Relaxed crystal structures

K3VS4 (Cmc21), no spin, relaxed in PBE:
{"group": "Cmc2_1", "cell": {"a": 10.643, "b": 11.499, "c": 7.631}, "sites": [["K", "4a", 0, 0.183, 0.539], ["K", "8b", 0.2118, 0.5454, 1.0379], ["V", "4a", 0, 0.2603, 0.0375], ["S", "4a", 0, 0.3893, 0.2462], ["S", "4a", 0, 0.0861, 0.1479], ["S", "8b", 0.1659, 0.283, 0.8776]]}
